Relaxed structures: I-42d CuGaS2(110) on P-3m1 CaMg2As2(0001)

3 cells of CuGaS2(110) on 7 of CaMg2As2(0001), with [1-10] along [1-100]; the film is strained by +0.1% and −3.3% in the plane and +1.8% along its normal. The learned potential PET-MAD placed the film on the substrate, for up to three pairs of terminations. DFT then relaxed up to 6 Å on each side of the interface, with the rest of the substrate held and the rest of the film rigid, and the same atoms of each slab alone.

The strained slab of I-42d CuGaS2(110) alone (36 Cu, 36 Ga and 72 S atoms), relaxed in r2SCAN+rVV10:
144
Lattice="0 7.5092 0 -15.174 -3.7546 0 0 0 35.84" pbc="T T F"
S -9.167 -0.836 7.07
S -14.226 2.919 7.07
S -4.11 2.919 7.07
S -14.189 -0.81 7.393
S -4.073 -0.81 7.393
S -9.131 2.945 7.393
Ga -15.107 -2.799 7.907
Ga -10.049 0.956 7.907
Cu -5.062 1.145 7.928
Ga -4.991 4.71 7.907
Cu -10.12 4.9 7.928
Cu -0.004 4.9 7.928
Cu -8.172 -0.758 9.117
Cu -13.23 2.997 9.117
Cu -3.114 2.997 9.117
Ga -12.987 -0.747 9.317
S -11.768 1.17 9.349
S -1.653 1.17 9.349
Ga -7.929 3.008 9.318
S -6.71 4.925 9.349
Ga -2.871 6.762 9.317
S -11.798 -2.699 9.376
S -6.74 1.056 9.376
S -1.682 4.811 9.376
S -14.256 -0.79 11.236
S -9.221 -0.802 11.217
S -4.14 -0.79 11.236
Cu -10.49 1.094 11.248
Cu -0.374 1.094 11.248
S -14.28 2.952 11.217
S -9.198 2.965 11.236
S -4.163 2.952 11.217
Cu -5.432 4.848 11.248
Ga -5.444 1.068 11.251
Ga -10.502 4.822 11.251
Ga -0.386 4.822 11.251
S -11.753 -2.671 13.146
Cu -13.035 -0.796 13.146
Ga -7.974 -0.796 13.148
S -11.753 1.08 13.149
S -6.695 1.084 13.146
S -1.637 1.08 13.149
Ga -13.032 2.959 13.148
Cu -7.977 2.958 13.146
Ga -2.916 2.959 13.148
S -6.695 4.835 13.149
S -1.637 4.838 13.146
Cu -2.919 6.713 13.146
S -14.281 -0.793 15.056
S -9.225 -0.798 15.055
S -4.165 -0.793 15.056
Ga -10.502 1.082 15.056
Cu -5.449 1.078 15.055
Ga -0.386 1.082 15.056
S -14.283 2.957 15.055
S -9.223 2.961 15.056
S -4.167 2.957 15.055
Cu -10.507 4.833 15.055
Ga -5.444 4.837 15.056
Cu -0.391 4.833 15.055
S -11.753 -2.674 16.966
Ga -13.032 -0.796 16.965
Cu -7.977 -0.796 16.963
S -11.753 1.084 16.963
S -6.695 1.08 16.966
S -1.637 1.084 16.963
Cu -13.035 2.958 16.963
Ga -7.974 2.959 16.965
Cu -2.919 2.958 16.963
S -6.695 4.838 16.963
S -1.637 4.835 16.966
Ga -2.916 6.713 16.965
S -14.283 -0.798 18.872
S -9.223 -0.793 18.873
S -4.167 -0.798 18.872
Cu -10.507 1.078 18.872
Ga -5.444 1.082 18.873
Cu -0.391 1.078 18.872
S -14.281 2.961 18.873
S -9.225 2.957 18.872
S -4.165 2.962 18.873
Ga -10.502 4.837 18.873
Cu -5.449 4.833 18.872
Ga -0.386 4.837 18.873
S -11.753 -2.671 20.78
Cu -13.035 -0.796 20.781
Ga -7.974 -0.796 20.782
S -11.753 1.08 20.783
S -6.695 1.084 20.78
S -1.637 1.08 20.783
Ga -13.032 2.959 20.782
Cu -7.977 2.958 20.781
Ga -2.916 2.959 20.782
S -6.695 4.835 20.783
S -1.637 4.838 20.78
Cu -2.919 6.713 20.781
S -14.281 -0.793 22.69
S -9.225 -0.798 22.689
S -4.165 -0.793 22.69
Ga -10.502 1.082 22.691
Cu -5.449 1.078 22.689
Ga -0.386 1.082 22.691
S -14.283 2.957 22.689
S -9.223 2.961 22.69
S -4.167 2.957 22.689
Cu -10.507 4.833 22.689
Ga -5.444 4.837 22.691
Cu -0.391 4.833 22.689
S -11.727 -2.673 24.597
Ga -13.036 -0.818 24.592
Cu -7.959 -0.791 24.588
S -11.754 1.067 24.616
S -6.669 1.082 24.597
S -1.638 1.067 24.616
Ga -7.978 2.937 24.592
Cu -13.017 2.963 24.588
Cu -2.901 2.963 24.588
S -6.696 4.821 24.616
S -1.611 4.837 24.597
Ga -2.92 6.691 24.592
S -14.329 -0.836 26.462
S -4.213 -0.836 26.462
S -9.237 -0.725 26.489
Ga -5.392 1.116 26.512
S -9.271 2.919 26.462
S -14.295 3.029 26.489
S -4.179 3.029 26.489
Ga -10.45 4.87 26.512
Ga -0.334 4.87 26.512
Cu -10.728 1.106 26.704
Cu -0.612 1.107 26.704
Cu -5.67 4.861 26.704
Ga -7.509 -0.945 27.918
Cu -12.637 -0.756 27.891
Ga -12.567 2.809 27.918
Ga -2.451 2.809 27.918
Cu -7.579 2.999 27.891
Cu -2.521 6.753 27.891
S -11.652 -2.713 28.43
S -6.593 1.042 28.43
S -1.535 4.796 28.43
S -11.692 1.027 28.768
S -1.576 1.027 28.768
S -6.634 4.782 28.768
